Relaxed structures from a DFT study of Pt(MeCp)Me3 adsorbed on amorphous Al2O3 with 7.2 OH per nm²

They can include metastable forms and reference structures, such as a clean host or a free molecule. Learned potentials proposed many of the starting structures, and made any amorphous part.

A slab (Al36C9H30O61Pt), relaxed in r2SCAN+rVV10 with the first 52 atoms held:
137
Lattice="10.3634 0 0 -0.0736 10.699 0 0 0 33" pbc="T T F"
H 0.559 4.656 5
H 9.607 0.713 5.199
H 5.632 10.403 5.731
O 0.467 5.129 5.829
O 9.748 10.666 5.761
H 9.216 6.821 6.071
O 5.081 10.394 6.52
H 5.85 3.325 6.611
H 1.074 0.032 6.696
O 8.667 6.339 6.703
O 9.895 2.857 6.856
O 7.309 9.059 6.923
O 7.394 1.112 7.008
O 5.21 2.731 7.013
O 2.407 3.369 7.13
Al 9.449 4.684 7.081
Al 1.776 5.05 7.104
O 2.843 6.349 7.106
Al 8.641 10.293 7.097
O 1.708 0.529 7.281
Al 1.059 2.227 7.485
Al 5.694 1.061 7.626
O 7.882 4.029 7.639
O 9.609 8.793 7.656
Al 5.698 9.097 7.78
Al 8.473 2.212 7.85
Al 8.071 7.673 7.858
O 3.776 9.044 8.201
Al 3.864 3.176 8.336
O 0.419 4.942 8.326
O 9.387 0.712 8.424
Al 3.141 7.388 8.432
O 4.031 1.361 8.509
O 6.329 7.542 8.528
Al 2.936 10.63 8.5
O 5.972 10.427 8.972
Al 6.879 4.149 9.114
O 0.801 2.328 9.245
O 5.134 4.168 9.174
Al 10.305 8.272 9.16
O 1.593 7.613 9.329
O 9.011 7.104 9.36
O 7.605 2.534 9.503
O 2.728 4.054 9.619
Al 0.226 0.58 9.739
O 4.096 6.629 9.674
Al 0.954 4.024 9.782
O 1.936 10.629 9.955
O 7.274 5.504 10.122
Al 5.875 6.843 10.183
O 9.971 9.604 10.252
Al 4.009 4.947 10.604
Al 5.889 10.123 10.644
Al 8.893 5.933 10.701
O 10.052 4.544 10.95
Al 8.02 1.815 11.085
Al 1.986 7.266 11.086
O 9.746 1.326 11.211
O 6.37 8.446 11.192
O 4.387 10.524 11.508
O 6.897 0.553 11.571
O 2.475 5.648 11.57
O 5.236 5.967 11.62
O 4.523 3.562 11.748
O 0.261 7.416 11.663
Al 2.547 10.39 11.691
Al 10.088 9.118 11.898
O 2.728 8.532 12.071
O 7.649 3.129 12.176
O 2.307 1.419 12.325
O 8.606 5.917 12.513
O 0.87 10.22 12.537
Al 0.389 1.198 12.716
Al 3.498 2.585 12.805
Al 6.019 3.331 12.76
Al 9.658 4.346 12.806
Al 7.057 8.499 12.873
O 8.808 8.611 12.962
Al 5.328 0.223 13.055
O 0.302 2.909 13.329
Al 2.262 5.353 13.317
Al 5.124 6.137 13.323
O 5.078 1.911 13.473
O 0.539 5.497 13.53
Al 9.955 7.027 13.461
H 1.236 3.245 13.642
O 2.641 3.736 13.78
O 6.487 7.136 13.808
O 6.608 9.984 13.783
O 9.387 0.921 13.931
O 6.04 4.704 13.914
O 3.491 6.568 13.873
Al 2.84 8.332 13.947
O 3.864 9.993 13.925
Al 7.639 5.622 14.098
O 0.975 8.032 14.177
O 8.647 4.125 14.354
Al 8.03 10.646 14.658
Al 9.146 2.5 14.882
O 8.852 6.73 14.944
H 3.864 10.098 14.894
H 0.829 8.326 15.085
H 8.57 7.578 15.348
O 7.596 1.542 15.382
H 2.655 1.956 15.598
H 4.971 3.36 15.726
O 2.994 8.583 15.708
O 8.489 9.398 15.776
H 6.876 1.768 15.98
O 10.159 2.435 16.267
H 2.978 7.811 16.276
C 3.346 1.973 16.427
H 1.617 4.978 16.37
H 3.271 5.628 16.422
C 4.575 2.717 16.498
H 0.321 3.179 16.561
H 8.875 9.643 16.617
C 2.444 5.253 17.032
H 1.12 0.715 17.494
H 2.192 10.066 17.587
C 3.166 1.283 17.655
H 2.104 6.037 17.71
C 5.142 2.487 17.777
C 2.038 0.366 17.974
Pt 3.132 3.608 18.071
H 6.05 2.931 18.16
C 4.265 1.618 18.505
H 0.716 2.848 18.721
H 0.841 4.602 19.001
H 4.489 5.66 19
H 1.875 0.297 19.05
C 1.354 3.646 19.109
H 4.429 1.234 19.5
C 3.759 4.993 19.462
H 2.925 5.584 19.839
H 1.554 3.47 20.167
H 4.223 4.462 20.294

A slab (Al36C9H30O61Pt), relaxed in r2SCAN+rVV10 with the first 52 atoms held:
137
Lattice="10.3634 0 0 -0.0736 10.699 0 0 0 33" pbc="T T F"
H 0.559 4.656 5
H 9.607 0.713 5.199
H 5.632 10.403 5.731
O 0.467 5.129 5.829
O 9.748 10.666 5.761
H 9.216 6.821 6.071
O 5.081 10.394 6.52
H 5.85 3.325 6.611
H 1.074 0.032 6.696
O 8.667 6.339 6.703
O 9.895 2.857 6.856
O 7.309 9.059 6.923
O 7.394 1.112 7.008
O 5.21 2.731 7.013
O 2.407 3.369 7.13
Al 9.449 4.684 7.081
Al 1.776 5.05 7.104
O 2.843 6.349 7.106
Al 8.641 10.293 7.097
O 1.708 0.529 7.281
Al 1.059 2.227 7.485
Al 5.694 1.061 7.626
O 7.882 4.029 7.639
O 9.609 8.793 7.656
Al 5.698 9.097 7.78
Al 8.473 2.212 7.85
Al 8.071 7.673 7.858
O 3.776 9.044 8.201
Al 3.864 3.176 8.336
O 0.419 4.942 8.326
O 9.387 0.712 8.424
Al 3.141 7.388 8.432
O 4.031 1.361 8.509
O 6.329 7.542 8.528
Al 2.936 10.63 8.5
O 5.972 10.427 8.972
Al 6.879 4.149 9.114
O 0.801 2.328 9.245
O 5.134 4.168 9.174
Al 10.305 8.272 9.16
O 1.593 7.613 9.329
O 9.011 7.104 9.36
O 7.605 2.534 9.503
O 2.728 4.054 9.619
Al 0.226 0.58 9.739
O 4.096 6.629 9.674
Al 0.954 4.024 9.782
O 1.936 10.629 9.955
O 7.274 5.504 10.122
Al 5.875 6.843 10.183
O 9.971 9.604 10.252
Al 4.009 4.947 10.604
Al 5.888 10.125 10.644
Al 8.893 5.933 10.7
O 10.053 4.542 10.954
Al 8.02 1.815 11.085
Al 1.987 7.265 11.084
O 9.749 1.332 11.21
O 6.37 8.448 11.191
O 4.388 10.531 11.508
O 6.898 0.553 11.57
O 2.474 5.645 11.571
O 5.232 5.971 11.619
O 0.264 7.416 11.662
Al 2.55 10.392 11.69
O 4.51 3.567 11.764
Al 10.091 9.119 11.898
O 2.732 8.529 12.067
O 7.64 3.126 12.175
O 2.305 1.426 12.328
O 8.609 5.922 12.511
O 0.877 10.221 12.531
Al 0.395 1.199 12.713
Al 3.491 2.588 12.828
Al 6.014 3.33 12.768
Al 9.659 4.349 12.808
Al 7.06 8.505 12.87
O 8.811 8.612 12.962
Al 5.33 0.223 13.06
Al 2.263 5.349 13.313
Al 5.124 6.14 13.322
O 0.299 2.909 13.353
O 5.071 1.912 13.485
O 0.542 5.499 13.535
Al 9.955 7.031 13.46
H 1.234 3.244 13.665
O 2.637 3.737 13.816
O 6.485 7.142 13.804
O 6.616 9.988 13.781
O 9.396 0.914 13.92
O 6.041 4.711 13.903
O 3.488 6.56 13.881
Al 2.84 8.329 13.943
O 3.871 9.98 13.919
Al 7.636 5.63 14.089
O 0.975 8.037 14.173
O 8.64 4.127 14.344
Al 8.04 10.645 14.66
Al 9.149 2.497 14.871
O 8.851 6.731 14.943
H 3.89 10.07 14.89
H 0.829 8.35 15.075
H 8.57 7.58 15.348
O 7.62 1.541 15.38
O 2.987 8.583 15.703
H 4.879 1.179 15.81
O 8.494 9.393 15.778
H 7.031 1.718 16.13
H 4.164 3.89 16.205
H 6.856 4.008 16.2
O 10.079 2.516 16.322
H 3.07 7.828 16.284
H 0.419 3.156 16.425
H 8.82 9.649 16.642
C 4.878 0.69 16.787
H 5.424 10.489 16.756
H 3.859 0.397 17.042
C 4.794 3.978 17.08
C 6.225 4.012 17.074
H 8.096 1.316 18.087
Pt 5.568 2.075 18.16
H 8.758 3.675 18.183
H 6.989 10.563 18.192
C 4.359 4.037 18.426
C 6.677 4.114 18.429
C 7.21 0.882 18.557
H 3.335 4.023 18.764
H 8.411 5.275 18.839
C 8.099 4.227 18.857
C 5.526 4.115 19.262
H 4.8 10.483 19.317
H 3.556 0.968 19.44
C 4.635 0.826 19.518
H 7.361 0.848 19.638
H 8.239 3.853 19.872
H 5.532 4.185 20.339
H 4.971 1.087 20.522

A slab (Al36C9H30O61Pt), relaxed in r2SCAN+rVV10 with the first 52 atoms held:
137
Lattice="10.3634 0 0 -0.0736 10.699 0 0 0 33" pbc="T T F"
H 0.559 4.656 5
H 9.607 0.713 5.199
H 5.632 10.403 5.731
O 0.467 5.129 5.829
O 9.748 10.666 5.761
H 9.216 6.821 6.071
O 5.081 10.394 6.52
H 5.85 3.325 6.611
H 1.074 0.032 6.696
O 8.667 6.339 6.703
O 9.895 2.857 6.856
O 7.309 9.059 6.923
O 7.394 1.112 7.008
O 5.21 2.731 7.013
O 2.407 3.369 7.13
Al 9.449 4.684 7.081
Al 1.776 5.05 7.104
O 2.843 6.349 7.106
Al 8.641 10.293 7.097
O 1.708 0.529 7.281
Al 1.059 2.227 7.485
Al 5.694 1.061 7.626
O 7.882 4.029 7.639
O 9.609 8.793 7.656
Al 5.698 9.097 7.78
Al 8.473 2.212 7.85
Al 8.071 7.673 7.858
O 3.776 9.044 8.201
Al 3.864 3.176 8.336
O 0.419 4.942 8.326
O 9.387 0.712 8.424
Al 3.141 7.388 8.432
O 4.031 1.361 8.509
O 6.329 7.542 8.528
Al 2.936 10.63 8.5
O 5.972 10.427 8.972
Al 6.879 4.149 9.114
O 0.801 2.328 9.245
O 5.134 4.168 9.174
Al 10.305 8.272 9.16
O 1.593 7.613 9.329
O 9.011 7.104 9.36
O 7.605 2.534 9.503
O 2.728 4.054 9.619
Al 0.226 0.58 9.739
O 4.096 6.629 9.674
Al 0.954 4.024 9.782
O 1.936 10.629 9.955
O 7.274 5.504 10.122
Al 5.875 6.843 10.183
O 9.971 9.604 10.252
Al 4.009 4.947 10.604
Al 5.889 10.115 10.636
Al 8.888 5.929 10.699
O 10.058 4.548 10.955
Al 8.013 1.817 11.091
Al 1.995 7.272 11.084
O 9.741 1.323 11.222
O 6.379 8.447 11.188
O 4.39 10.536 11.481
O 6.885 0.549 11.578
O 2.478 5.653 11.569
O 5.236 5.973 11.619
O 0.286 7.442 11.684
Al 2.555 10.406 11.691
O 4.512 3.571 11.767
Al 10.094 9.137 11.896
O 2.74 8.54 12.06
O 7.621 3.118 12.182
O 2.301 1.436 12.307
O 8.621 5.938 12.506
O 0.877 10.229 12.547
Al 0.392 1.213 12.734
Al 3.486 2.59 12.825
Al 6.005 3.335 12.786
Al 9.686 4.369 12.817
Al 7.072 8.505 12.868
Al 5.359 0.24 13.016
O 8.822 8.626 12.964
Al 2.273 5.361 13.315
Al 5.134 6.141 13.323
O 0.309 2.922 13.355
O 5.061 1.907 13.487
O 0.552 5.52 13.537
Al 9.979 7.057 13.464
H 1.249 3.254 13.671
O 2.636 3.747 13.799
O 6.495 7.147 13.801
O 6.612 9.982 13.778
O 6.048 4.718 13.917
O 3.501 6.574 13.871
Al 2.872 8.341 13.918
O 3.874 9.984 13.871
O 9.385 0.943 13.959
Al 7.644 5.642 14.085
O 1.025 8.036 14.229
O 8.648 4.152 14.332
Al 8.02 10.656 14.663
H 3.842 10.233 14.809
H 1.697 0.084 14.933
Al 9.082 2.525 14.892
O 8.861 6.755 14.936
H 0.909 8.142 15.189
O 7.52 1.56 15.32
H 8.565 7.604 15.329
H 2.845 1.381 15.398
O 3.147 8.495 15.707
C 2.083 0.686 15.762
O 8.458 9.424 15.802
H 6.912 1.725 16.042
H 1.27 1.262 16.203
H 0.854 5.312 16.176
H 3.003 7.691 16.23
H 4.618 1.101 16.391
O 9.898 2.557 16.4
H 2.6 5.104 16.357
H 5.137 10.096 16.426
H 9.107 9.63 16.479
H 0.004 3.34 16.684
C 4.602 0.152 16.937
C 1.677 5.341 16.895
H 10.122 7.541 17.102
Pt 2.651 10.059 17.192
H 1.533 4.529 17.617
C 1.731 6.666 17.592
C 0.718 7.645 17.595
H 4.998 0.31 17.941
H 2.914 1.709 18.344
C 2.784 7.151 18.393
C 1.128 8.742 18.397
C 2.314 0.82 18.545
H 1.259 1.096 18.475
H 3.718 6.636 18.578
H 0.468 9.494 18.808
C 2.44 8.425 18.899
H 2.525 0.469 19.557
H 2.944 8.926 19.713

A slab (Al36C9H30O61Pt), relaxed in r2SCAN+rVV10 with the first 52 atoms held:
137
Lattice="10.3634 0 0 -0.0736 10.699 0 0 0 33" pbc="T T F"
H 0.559 4.656 5
H 9.607 0.713 5.199
H 5.632 10.403 5.731
O 0.467 5.129 5.829
O 9.748 10.666 5.761
H 9.216 6.821 6.071
O 5.081 10.394 6.52
H 5.85 3.325 6.611
H 1.074 0.032 6.696
O 8.667 6.339 6.703
O 9.895 2.857 6.856
O 7.309 9.059 6.923
O 7.394 1.112 7.008
O 5.21 2.731 7.013
O 2.407 3.369 7.13
Al 9.449 4.684 7.081
Al 1.776 5.05 7.104
O 2.843 6.349 7.106
Al 8.641 10.293 7.097
O 1.708 0.529 7.281
Al 1.059 2.227 7.485
Al 5.694 1.061 7.626
O 7.882 4.029 7.639
O 9.609 8.793 7.656
Al 5.698 9.097 7.78
Al 8.473 2.212 7.85
Al 8.071 7.673 7.858
O 3.776 9.044 8.201
Al 3.864 3.176 8.336
O 0.419 4.942 8.326
O 9.387 0.712 8.424
Al 3.141 7.388 8.432
O 4.031 1.361 8.509
O 6.329 7.542 8.528
Al 2.936 10.63 8.5
O 5.972 10.427 8.972
Al 6.879 4.149 9.114
O 0.801 2.328 9.245
O 5.134 4.168 9.174
Al 10.305 8.272 9.16
O 1.593 7.613 9.329
O 9.011 7.104 9.36
O 7.605 2.534 9.503
O 2.728 4.054 9.619
Al 0.226 0.58 9.739
O 4.096 6.629 9.674
Al 0.954 4.024 9.782
O 1.936 10.629 9.955
O 7.274 5.504 10.122
Al 5.875 6.843 10.183
O 9.971 9.604 10.252
Al 4.009 4.947 10.604
Al 5.887 10.126 10.645
Al 8.89 5.934 10.704
O 10.052 4.547 10.952
Al 8.02 1.816 11.086
Al 1.986 7.271 11.082
O 9.746 1.323 11.214
O 6.37 8.449 11.19
O 4.387 10.531 11.511
O 6.891 0.557 11.574
O 2.473 5.651 11.56
O 5.232 5.969 11.618
O 0.267 7.423 11.669
Al 2.549 10.392 11.691
O 4.522 3.559 11.758
Al 10.086 9.124 11.897
O 2.733 8.531 12.067
O 7.648 3.124 12.183
O 2.307 1.421 12.33
O 8.608 5.924 12.516
O 0.876 10.218 12.535
Al 0.394 1.196 12.72
Al 3.495 2.587 12.82
Al 6.019 3.327 12.776
Al 9.655 4.353 12.809
Al 7.06 8.502 12.871
O 8.81 8.616 12.962
Al 5.332 0.227 13.059
O 0.295 2.911 13.329
Al 2.262 5.357 13.298
Al 5.131 6.134 13.321
O 5.068 1.911 13.501
O 0.542 5.502 13.535
Al 9.956 7.035 13.463
H 1.223 3.246 13.649
O 2.635 3.745 13.785
O 6.487 7.142 13.804
O 6.611 9.985 13.783
O 9.408 0.91 13.943
O 6.046 4.708 13.906
O 3.493 6.564 13.872
Al 2.837 8.325 13.937
O 3.868 9.983 13.922
Al 7.636 5.627 14.114
O 0.986 8.033 14.187
O 8.651 4.135 14.355
Al 8.032 10.649 14.66
Al 9.145 2.504 14.876
O 8.855 6.742 14.948
H 3.843 10.055 14.894
H 0.916 8.175 15.142
O 7.592 1.555 15.342
H 8.565 7.589 15.35
O 2.946 8.553 15.72
O 8.445 9.405 15.799
H 6.947 1.829 16.001
H 3.477 1.946 16.017
H 2.293 4.478 15.959
H 5.664 3.336 16.12
H 4.903 6.337 16.118
H 3.472 7.933 16.226
O 10.125 2.464 16.284
H 0.173 3.257 16.628
H 8.963 9.641 16.57
H 1.955 1.387 16.716
H 6.467 5.992 16.893
C 2.934 1.81 16.956
C 2.427 4.354 17.022
C 5.407 6.189 17.076
C 5.928 3.426 17.177
H 6.934 3.837 17.27
H 3.479 1.099 17.578
H 5.895 2.451 17.677
C 2.747 3.114 17.651
H 5.335 7.102 17.672
H 2.054 6.394 17.88
Pt 4.494 4.617 18.045
C 2.299 5.354 18.041
C 2.841 3.355 19.054
H 6.872 5.198 19.096
C 2.553 4.74 19.29
C 5.892 4.979 19.52
H 3.05 2.61 19.806
H 5.565 5.833 20.113
H 5.971 4.098 20.159
H 2.538 5.228 20.252
